Relaxed structures from a DFT study of randomly placed Cu atoms on Al sites in RhAl (Pm-3m); 6.1 per 100 lattice sites, or 12% of the Al sites

They can include metastable forms, forms that only their symmetry keeps from distorting, and reference structures, such as a clean host or a free molecule. Many lattices were held, and may come from another functional. Learned potentials proposed many of the starting structures, and made any amorphous part.

A periodic cell (93 Al, 13 Cu and 106 Rh atoms), relaxed in PBEsol with the lattice free:
212
Lattice="-0.0018 -11.8705 5.9341 2.9596 -5.9307 -11.86 14.8248 2.9708 2.9688" pbc="T T T"
Cu 4.442 -7.411 -10.374
Rh 2.944 -8.911 -8.882
Rh 5.929 -8.885 -8.866
Rh 2.968 -5.924 -8.86
Rh 5.954 -5.905 -8.893
Rh 8.889 -5.921 -8.9
Rh 11.855 -5.922 -8.873
Al 7.402 -10.387 -7.462
Al 4.457 -7.407 -7.457
Cu 4.444 -13.351 -7.419
Al 4.455 -10.431 -7.421
Al 7.406 -7.409 -7.415
Al 10.355 -7.411 -7.411
Al 13.33 -7.409 -7.406
Al 4.462 -4.434 -7.414
Al 7.405 -4.436 -7.381
Al 10.354 -4.427 -7.41
Al 13.332 -4.434 -7.407
Al 16.35 -4.397 -7.409
Rh 5.92 -14.86 -5.926
Rh 2.961 -14.83 -5.922
Rh 2.943 -11.853 -5.916
Rh 5.923 -11.838 -5.932
Rh 8.886 -11.835 -5.936
Rh 11.862 -11.843 -5.917
Rh 2.967 -8.893 -5.934
Rh 5.927 -8.893 -5.922
Rh 8.883 -8.896 -5.927
Rh 11.844 -8.892 -5.929
Rh 14.808 -8.897 -5.923
Rh 2.965 -5.93 -5.921
Rh 5.916 -5.948 -5.935
Rh 8.898 -5.945 -5.935
Rh 11.85 -5.925 -5.919
Rh 14.812 -5.929 -5.92
Rh 2.955 -2.976 -5.92
Rh 5.91 -2.962 -5.94
Rh 8.908 -2.962 -5.943
Rh 11.85 -2.96 -5.922
Rh 14.806 -2.973 -5.911
Al 4.414 -16.349 -4.455
Al 7.404 -16.269 -4.455
Al 4.49 -13.355 -4.49
Cu 7.407 -13.348 -4.457
Al 10.321 -13.349 -4.489
Al 4.454 -10.393 -4.451
Al 7.405 -10.431 -4.456
Al 16.315 -7.418 -4.451
Al 16.313 -1.472 -4.488
Al 13.327 -13.343 -4.436
Al 10.358 -10.395 -4.409
Al 13.332 -10.396 -4.443
Al 16.351 -10.391 -4.449
Al 4.451 -7.419 -4.447
Al 7.409 -7.383 -4.438
Al 10.361 -7.418 -4.443
Al 13.33 -7.418 -4.441
Al 1.486 -4.45 -4.449
Al 4.492 -4.443 -4.44
Cu 7.41 -4.425 -4.437
Al 10.323 -4.436 -4.44
Al 13.329 -4.431 -4.443
Al 16.312 -4.438 -4.448
Al 10.32 -1.473 -4.394
Al 13.324 -1.465 -4.442
Rh 2.976 -14.812 -2.951
Rh 5.916 -14.836 -2.956
Rh 8.898 -14.84 -2.953
Rh 14.799 -14.85 -2.961
Rh 2.957 -11.866 -2.968
Rh 8.884 -11.874 -2.96
Rh 11.855 -11.885 -2.967
Rh 14.805 -11.846 -2.97
Rh 2.963 -8.903 -2.977
Rh 5.923 -8.905 -2.968
Rh 8.867 -8.891 -2.982
Rh 11.863 -8.887 -2.978
Rh 14.82 -8.898 -2.966
Rh 5.908 -5.956 -2.955
Rh 2.965 -5.937 -2.974
Rh 11.857 -5.93 -2.96
Rh 14.823 -5.929 -2.963
Rh 2.955 -2.98 -2.977
Rh 11.873 -2.979 -2.969
Rh 14.83 -2.96 -2.954
Rh 11.849 -14.828 -2.943
Rh 5.91 -11.859 -2.949
Rh 8.906 -5.952 -2.945
Rh 5.903 -2.973 -2.937
Rh 8.901 -2.988 -2.935
Al 4.448 -13.357 -1.474
Al 7.406 -13.348 -1.472
Al 10.357 -13.317 -1.468
Al 13.368 -13.344 -1.472
Cu 16.305 -13.35 -1.478
Al 4.459 -10.397 -1.473
Al 7.444 -10.39 -1.471
Cu 10.364 -10.383 -1.478
Al 13.29 -10.39 -1.477
Al 16.31 -10.423 -1.483
Al 10.36 -7.453 -1.483
Al 1.49 -7.415 -1.471
Al 7.403 -7.417 -1.466
Al 13.336 -7.422 -1.48
Al 16.314 -7.424 -1.482
Al 1.488 -4.453 -1.474
Al 7.401 -4.452 -1.506
Al 10.364 -4.406 -1.476
Al 13.336 -4.443 -1.48
Al 16.313 -4.446 -1.48
Al 4.449 -1.484 -1.488
Al 7.445 -1.478 -1.513
Cu 10.373 -1.456 -1.471
Al 13.294 -1.474 -1.479
Al 1.489 -10.392 -1.438
Al 4.452 -7.418 -1.431
Al 4.449 -4.446 -1.432
Al 1.486 -1.478 -1.444
Rh 2.974 -11.894 -0.004
Rh 5.918 -11.858 0.007
Rh 8.889 -11.864 0.012
Rh 11.859 -11.882 0.015
Rh 14.811 -11.847 0.017
Rh 2.965 -8.911 -0.037
Rh 5.946 -8.922 -0.009
Rh 8.884 -8.881 0.011
Rh 11.867 -8.886 0.01
Rh 14.829 -8.896 -0.007
Rh 2.932 -5.939 -0.021
Rh 5.961 -5.933 -0.014
Rh 8.905 -5.931 0.005
Rh 11.859 -5.932 -0.005
Rh 14.829 -5.934 -0.007
Rh 2.962 -2.963 -0.027
Rh 8.885 -2.982 0.032
Rh 11.875 -2.982 0.025
Rh 14.827 -2.967 0
Rh 5.943 -2.942 0.003
Rh 2.979 0.009 -0.006
Rh 5.928 -0.004 0.008
Rh 8.868 0.004 0.033
Rh 11.883 0.005 0.035
Rh 14.835 -0.008 -0.004
Al 10.37 -1.472 1.447
Al 10.374 1.499 1.445
Cu 7.415 -13.375 1.502
Al 1.482 -13.321 1.492
Al 4.489 -13.35 1.494
Cu 1.485 -10.381 1.484
Al 7.412 -10.425 1.502
Al 10.365 -10.382 1.497
Al 13.333 -10.388 1.496
Al 16.311 -10.386 1.491
Al 4.414 -10.346 1.496
Al 1.53 -7.465 1.523
Cu 4.449 -7.399 1.482
Al 7.378 -7.43 1.528
Al 10.368 -7.417 1.488
Al 13.336 -7.425 1.49
Cu 4.445 -4.472 1.48
Al 13.34 -4.45 1.491
Al 1.528 -4.418 1.488
Al 7.374 -4.447 1.484
Al 10.365 -4.45 1.491
Al 4.409 -1.513 1.477
Al 7.412 -1.471 1.479
Al 13.343 -1.47 1.492
Al 13.344 1.491 1.478
Rh 8.905 -8.885 2.943
Rh 14.807 -5.919 2.946
Rh 2.968 -11.901 2.97
Rh 5.916 -11.866 2.987
Rh 11.876 -11.863 2.958
Rh 14.834 -11.877 2.981
Rh 8.878 -11.846 2.981
Rh 2.984 -8.921 2.98
Rh 5.933 -8.934 2.962
Rh 11.869 -8.874 2.97
Rh 14.816 -8.92 2.955
Rh 2.947 -5.924 2.958
Rh 5.939 -5.918 2.965
Rh 8.913 -5.909 2.956
Rh 11.857 -5.927 2.972
Rh 8.897 -2.953 2.981
Rh 11.851 -2.96 2.979
Rh 14.816 -2.967 2.969
Rh 5.945 -2.937 2.975
Rh 11.85 0.004 2.989
Rh 14.805 -0.015 2.963
Al 4.448 -10.395 4.448
Al 1.491 -10.346 4.407
Al 4.443 -7.423 4.438
Cu 7.405 -7.415 4.444
Al 7.395 -4.494 4.446
Cu 10.371 -10.4 4.463
Al 13.298 -10.382 4.456
Al 7.443 -10.333 4.452
Al 10.331 -7.453 4.454
Al 13.382 -7.418 4.459
Al 10.367 -4.458 4.454
Al 13.346 -4.452 4.452
Al 13.349 -1.477 4.457
Rh 5.927 -8.928 5.926
Rh 11.871 -8.867 5.943
Rh 14.818 -8.923 5.937
Rh 11.853 -5.929 5.926
Rh 14.791 -5.933 5.923
Rh 14.806 -2.956 5.906
Rh 8.896 -8.882 5.972
Al 7.409 -10.377 7.41
Al 13.348 -7.42 7.455
Rh 14.827 -8.902 8.872

A periodic cell (93 Al, 13 Cu and 106 Rh atoms), relaxed in PBEsol with the lattice free:
212
Lattice="-2.9666 11.8618 5.9304 2.964 -5.932 11.8618 14.8358 2.9675 -0.003" pbc="T T T"
Al 1.482 1.524 1.47
Al 4.452 1.483 1.475
Al 7.455 1.484 1.471
Cu 10.382 1.483 1.479
Al 7.419 4.449 1.471
Al 10.391 4.414 1.471
Al 13.35 4.454 1.472
Rh 2.964 -0.006 2.967
Rh 5.928 0.005 2.96
Rh 2.983 2.945 2.988
Rh -0.02 2.953 2.983
Rh 5.934 2.966 2.966
Rh 8.891 2.982 2.973
Rh 11.885 2.983 2.969
Rh 14.836 2.968 2.953
Rh -0.01 5.927 2.977
Rh 2.985 5.929 2.974
Rh 5.94 5.922 2.961
Rh 8.904 5.932 2.955
Rh 11.859 5.948 2.957
Al 10.381 1.478 4.417
Al 1.485 4.445 4.407
Al 4.454 4.449 4.442
Al 7.427 4.45 4.447
Al 13.342 4.451 4.446
Al -1.478 7.406 4.436
Al 1.487 7.404 4.435
Al 4.447 7.42 4.425
Al 7.418 7.413 4.444
Al 13.345 7.417 4.441
Al 7.424 10.375 4.408
Al 10.381 10.379 4.446
Al 1.477 -1.484 4.455
Al 4.459 -1.484 4.459
Al 13.343 1.448 4.492
Al 1.476 1.483 4.453
Al 4.449 1.482 4.456
Al 7.419 1.492 4.452
Al 10.391 4.449 4.453
Al 10.38 7.422 4.483
Rh 2.964 -0.003 5.929
Rh 5.924 0.029 5.913
Rh 8.898 0.03 5.917
Rh 11.835 0.009 5.938
Rh 14.865 0.017 5.927
Rh 0.002 2.982 5.943
Rh 2.967 2.973 5.936
Rh 5.928 2.98 5.93
Rh 8.898 2.972 5.933
Rh 11.849 2.983 5.917
Rh 14.848 2.992 5.911
Rh 0.006 5.927 5.941
Rh 2.969 5.927 5.928
Rh 5.926 5.934 5.923
Rh 8.889 5.921 5.912
Rh 11.88 5.929 5.916
Rh 0.008 8.888 5.937
Rh 2.963 8.894 5.932
Rh 5.93 8.889 5.932
Rh 8.881 8.91 5.923
Rh 11.883 8.918 5.914
Rh -2.963 11.845 5.923
Rh 0.004 11.84 5.942
Rh 5.921 11.841 5.918
Rh 8.918 11.845 5.92
Rh 2.957 11.852 5.938
Rh 11.874 11.862 5.92
Al 4.492 -1.485 7.422
Cu 7.419 -1.5 7.444
Al 10.345 -1.482 7.414
Al 1.486 1.484 7.428
Al 4.454 1.473 7.434
Al 7.42 1.453 7.437
Al 10.412 1.481 7.422
Cu 13.353 1.488 7.416
Al 13.348 4.413 7.421
Al 1.481 4.453 7.424
Al 7.419 4.453 7.423
Al 1.49 7.408 7.423
Al 4.457 7.416 7.417
Al 7.455 7.415 7.434
Cu 10.381 7.421 7.419
Al 13.306 7.415 7.429
Al -1.491 10.379 7.412
Al 1.485 10.376 7.414
Al 4.451 10.381 7.412
Al 7.417 10.416 7.42
Al 13.35 10.378 7.418
Al 10.346 13.34 7.411
Al 1.435 -1.484 7.461
Al 4.45 4.451 7.461
Al 10.383 4.487 7.461
Al 10.378 10.339 7.457
Rh 2.965 -2.979 8.869
Rh 5.901 -2.962 8.907
Rh 8.939 -2.972 8.901
Rh 2.976 -0.005 8.876
Rh 5.914 0.022 8.9
Rh 8.921 0.027 8.901
Rh 11.861 -0.02 8.915
Rh 14.824 -0.034 8.899
Rh 0.008 2.986 8.906
Rh 2.954 2.962 8.881
Rh 5.939 2.973 8.88
Rh 8.883 2.967 8.879
Rh 11.857 2.964 8.889
Rh 14.835 3.009 8.899
Rh 0.005 5.939 8.91
Rh 8.875 5.93 8.896
Rh 11.894 5.936 8.891
Rh 2.958 5.954 8.877
Rh 5.929 5.952 8.873
Rh 0.006 8.895 8.899
Rh 2.97 8.906 8.888
Rh 5.918 8.903 8.887
Rh 8.865 8.903 8.902
Rh 11.894 8.91 8.898
Rh 5.909 11.852 8.902
Rh 8.903 11.873 8.89
Rh 11.881 11.889 8.869
Al 13.379 1.49 10.335
Al 10.377 7.416 10.341
Al 4.458 -4.448 10.359
Al 4.459 -1.493 10.409
Cu 7.423 -1.488 10.355
Al 10.348 -1.49 10.365
Al 13.346 -1.484 10.37
Al 16.312 -1.442 10.371
Al 1.493 1.441 10.387
Al 4.459 1.512 10.376
Al 7.412 1.456 10.393
Al 10.376 1.513 10.369
Cu 16.311 1.48 10.373
Cu 10.385 4.45 10.397
Al 1.53 4.451 10.393
Cu 4.445 4.454 10.406
Al 7.416 4.459 10.386
Al 13.305 4.453 10.375
Al 1.494 7.419 10.402
Al 4.456 7.376 10.434
Al 7.412 7.41 10.407
Al 13.342 7.416 10.388
Al 4.462 10.386 10.418
Al 7.455 10.377 10.392
Cu 10.382 10.391 10.379
Al 13.301 10.384 10.385
Rh 11.862 -2.96 11.843
Rh 14.853 -2.959 11.842
Rh 2.956 8.919 11.828
Rh 5.946 8.917 11.83
Rh 2.961 -3.006 11.852
Rh 5.944 -3.011 11.867
Rh 8.915 -2.992 11.886
Rh 2.974 0.006 11.853
Rh 5.936 0.008 11.863
Rh 8.92 -0.006 11.883
Rh 11.866 -0.011 11.86
Rh 14.81 -0.007 11.879
Rh 2.945 2.942 11.859
Rh 8.884 2.95 11.855
Rh 11.886 2.93 11.851
Rh 5.943 2.955 11.861
Rh 14.821 2.982 11.872
Rh -0.011 5.937 11.865
Rh 2.929 5.942 11.856
Rh 5.956 5.929 11.854
Rh 14.836 5.939 11.858
Rh 8.905 5.951 11.864
Rh 11.882 5.955 11.857
Rh -0.002 8.903 11.858
Rh 8.907 8.895 11.887
Rh 11.865 8.895 11.878
Cu 4.451 -1.498 13.338
Al 7.376 -1.488 13.291
Al 1.491 1.477 13.326
Al 4.453 1.472 13.321
Al 7.411 1.493 13.319
Al 10.377 1.519 13.325
Al 13.345 1.486 13.325
Al 16.356 1.485 13.285
Al 1.528 4.448 13.338
Cu 10.39 4.438 13.312
Al 13.306 4.445 13.323
Cu 4.442 4.472 13.315
Al 7.42 4.455 13.332
Al 1.536 7.426 13.35
Cu 4.449 7.418 13.344
Al 7.378 7.411 13.327
Al 10.38 7.379 13.337
Al 13.338 7.411 13.326
Al 10.38 10.426 13.306
Al 13.347 10.382 13.342
Rh 2.959 2.94 14.841
Rh 11.881 2.945 14.837
Rh 5.931 2.95 14.835
Rh 8.893 2.952 14.838
Rh 14.831 2.965 14.816
Rh -0.012 5.918 14.818
Rh 5.945 5.914 14.85
Rh 8.907 5.936 14.836
Rh 11.88 5.935 14.836
Rh 14.834 5.926 14.812
Rh 8.925 8.891 14.82
Rh 11.864 8.887 14.823
Rh 2.945 5.915 14.858
Al 1.488 4.444 16.297
Al 4.449 4.451 16.261
Al 7.414 4.455 16.295
Al 7.412 7.408 16.28
Al 10.384 7.406 16.34
Al 13.344 7.41 16.295
Al 4.45 7.456 16.256

A periodic cell (93 Al, 13 Cu and 106 Rh atoms), relaxed in PBEsol with the lattice free:
212
Lattice="-0.0004 -5.933 11.8623 -8.8981 8.8999 5.9316 -11.8638 -8.8998 -2.9652" pbc="T T T"
Al -10.35 -7.425 -1.52
Al -13.364 -7.4 -1.44
Rh -11.836 -8.899 -0.023
Rh -14.856 -5.921 -0.001
Rh -11.839 -5.939 0.004
Rh -8.895 -5.925 0.012
Rh -8.91 -2.977 0.006
Rh -5.929 -2.967 0.027
Rh -0.016 -0.016 0.005
Al -13.35 -4.503 1.434
Al -4.443 -4.436 1.437
Al -7.39 -1.487 1.438
Cu -13.38 -7.452 1.481
Al -10.418 -7.416 1.465
Al -16.315 -4.493 1.481
Al -10.369 -4.458 1.465
Al -7.39 -4.439 1.473
Al -13.353 -1.485 1.485
Al -10.379 -1.492 1.475
Al -4.436 -1.481 1.479
Al -1.499 -1.473 1.512
Al -4.446 1.462 1.519
Rh -14.81 -0.017 2.948
Rh -2.975 -0.011 2.926
Rh -11.825 -8.897 2.987
Rh -8.876 -8.892 2.964
Rh -14.831 -5.9 2.99
Rh -11.847 -5.917 2.977
Rh -8.883 -5.94 2.967
Rh -5.919 -5.944 2.97
Rh -17.792 -2.971 2.964
Rh -14.831 -2.965 2.97
Rh -11.869 -2.975 2.967
Rh -8.9 -2.973 2.972
Rh -5.94 -2.99 2.974
Rh -2.974 -3.005 2.952
Rh -17.793 -0.036 2.962
Rh -11.86 -0.019 2.964
Rh -8.908 -0.021 2.97
Rh -5.964 -0.015 2.957
Rh -8.885 2.938 2.983
Rh -5.948 2.985 2.958
Al -13.349 -10.384 4.411
Al -10.386 -10.373 4.444
Al -13.354 -7.431 4.396
Al -10.388 -7.422 4.44
Al -16.313 -4.458 4.436
Al -13.355 -4.465 4.433
Al -10.382 -4.465 4.439
Al -19.292 -1.476 4.447
Al -13.351 -1.483 4.437
Al -10.38 -1.495 4.441
Al -7.368 -1.491 4.446
Cu -1.508 -1.455 4.444
Al -16.317 -1.44 4.439
Cu -16.308 1.481 4.443
Al -13.385 1.53 4.435
Al -10.38 1.478 4.439
Al -7.374 1.477 4.438
Cu -13.346 4.479 4.437
Al -10.427 4.458 4.398
Al -7.426 4.459 4.443
Al -7.404 -7.414 4.457
Al -7.404 -4.458 4.451
Al -4.441 -4.413 4.493
Cu -4.419 -1.46 4.458
Cu -4.427 1.447 4.452
Rh -11.878 -11.833 5.917
Rh -11.869 -8.892 5.944
Rh -8.904 -8.888 5.933
Rh -5.947 -5.958 5.918
Rh -14.833 -5.937 5.945
Rh -11.873 -5.937 5.939
Rh -8.906 -5.938 5.934
Rh -17.784 -2.976 5.927
Rh -14.831 -2.976 5.928
Rh -11.87 -2.977 5.928
Rh -8.914 -2.975 5.931
Rh -5.968 -2.971 5.934
Rh -2.94 -2.981 5.942
Rh -17.792 -0.017 5.949
Rh -14.805 -0.024 5.938
Rh -11.863 -0.013 5.919
Rh -8.914 -0.008 5.925
Rh -11.846 2.942 5.932
Rh -8.904 2.962 5.926
Rh -5.953 2.981 5.942
Rh -11.83 5.941 5.936
Rh -8.895 5.93 5.927
Rh -14.832 -8.889 5.953
Rh -5.97 0.002 5.959
Rh -2.966 -0.004 5.985
Rh -14.817 2.955 5.953
Al -10.383 -10.426 7.435
Al -16.312 -7.423 7.423
Al -13.353 -7.423 7.418
Al -10.387 -7.428 7.429
Al -16.315 -4.453 7.414
Al -13.35 -4.451 7.415
Al -10.377 -4.458 7.419
Al -7.364 -4.45 7.422
Al -1.53 -4.48 7.412
Cu -4.447 -4.442 7.416
Al -19.32 -1.473 7.403
Al -16.316 -1.477 7.406
Al -13.349 -1.479 7.406
Al -10.381 -1.484 7.411
Al -7.408 -1.481 7.412
Al -4.439 -1.52 7.367
Al -16.304 1.492 7.364
Al -13.343 1.49 7.406
Al -10.389 1.49 7.408
Al -7.416 1.478 7.404
Al -4.441 1.468 7.361
Al -7.424 4.45 7.407
Al -10.398 4.466 7.404
Al -13.355 -10.39 7.457
Al -7.405 -7.416 7.469
Al -4.403 -7.369 7.465
Rh -11.879 -11.871 8.907
Rh -8.898 -11.83 8.914
Rh -14.846 -8.876 8.901
Rh -11.868 -8.878 8.896
Rh -8.925 -8.9 8.893
Rh -5.944 -8.902 8.851
Rh -17.79 -5.928 8.898
Rh -14.829 -5.921 8.907
Rh -11.88 -5.924 8.905
Rh -8.929 -5.911 8.886
Rh -5.951 -5.909 8.886
Rh -2.945 -5.898 8.911
Rh -20.732 -2.976 8.901
Rh -17.784 -2.962 8.887
Rh -14.827 -2.961 8.892
Rh -11.867 -2.959 8.889
Rh -8.909 -2.957 8.893
Rh -5.945 -2.933 8.919
Rh -2.956 -2.931 8.915
Rh -14.826 -0.002 8.894
Rh -11.86 -0.007 8.883
Rh -8.908 0.001 8.887
Rh -5.93 0.012 8.909
Rh -11.863 2.951 8.889
Rh -8.902 2.954 8.889
Rh -5.928 2.959 8.902
Rh -8.88 5.912 8.885
Al -4.436 -4.482 10.345
Cu -13.356 -10.391 10.39
Al -10.423 -10.39 10.388
Al -7.365 -10.376 10.374
Al -13.349 -7.455 10.393
Al -16.321 -7.411 10.395
Al -10.344 -7.422 10.385
Cu -7.384 -7.412 10.379
Cu -4.471 -7.438 10.368
Al -7.406 -4.486 10.387
Al -19.295 -4.436 10.42
Al -16.317 -4.439 10.391
Al -13.344 -4.441 10.39
Al -10.381 -4.446 10.388
Al -1.448 -4.445 10.382
Al -16.315 -1.475 10.388
Al -13.344 -1.473 10.396
Al -10.382 -1.477 10.433
Al -7.412 -1.484 10.388
Al -4.445 -1.487 10.385
Al -13.338 1.482 10.394
Al -10.389 1.489 10.433
Al -7.422 1.478 10.389
Al -7.422 4.448 10.381
Al -10.388 4.49 10.38
Rh -17.776 -5.932 11.844
Rh -11.879 -2.982 11.847
Rh -17.78 -2.942 11.844
Rh -11.895 -0.007 11.841
Rh -8.869 -0.001 11.838
Rh -11.869 2.963 11.826
Rh -8.882 2.987 11.846
Rh -14.844 -8.876 11.887
Rh -11.865 -8.879 11.883
Rh -14.828 -5.916 11.86
Rh -11.871 -5.934 11.861
Rh -8.922 -5.927 11.877
Rh -5.92 -5.9 11.873
Rh -2.953 -5.916 11.854
Rh -14.831 -2.962 11.853
Rh -8.883 -2.983 11.851
Rh -5.928 -2.952 11.87
Rh -2.988 -2.977 11.852
Rh -14.838 -0.002 11.854
Rh -5.926 0.005 11.88
Al -16.315 -7.416 13.342
Al -7.399 -4.467 13.348
Al -13.351 -4.445 13.348
Al -10.377 -4.417 13.345
Cu -10.382 1.463 13.344
Cu -19.278 -4.438 13.352
Al -16.359 -4.437 13.396
Al -16.307 -1.472 13.363
Al -13.314 -1.473 13.403
Cu -10.379 -1.458 13.351
Al -7.45 -1.49 13.355
Al -4.408 -1.493 13.357
Al -7.462 1.489 13.355
Rh -14.83 -2.978 14.789
Rh -11.857 -3.016 14.826
Rh -11.858 0.004 14.822
Rh -5.927 0.003 14.83
Rh -8.89 2.982 14.818
Rh -8.87 -0.001 14.853
Al -10.422 1.496 16.268
Al -7.43 1.528 16.305
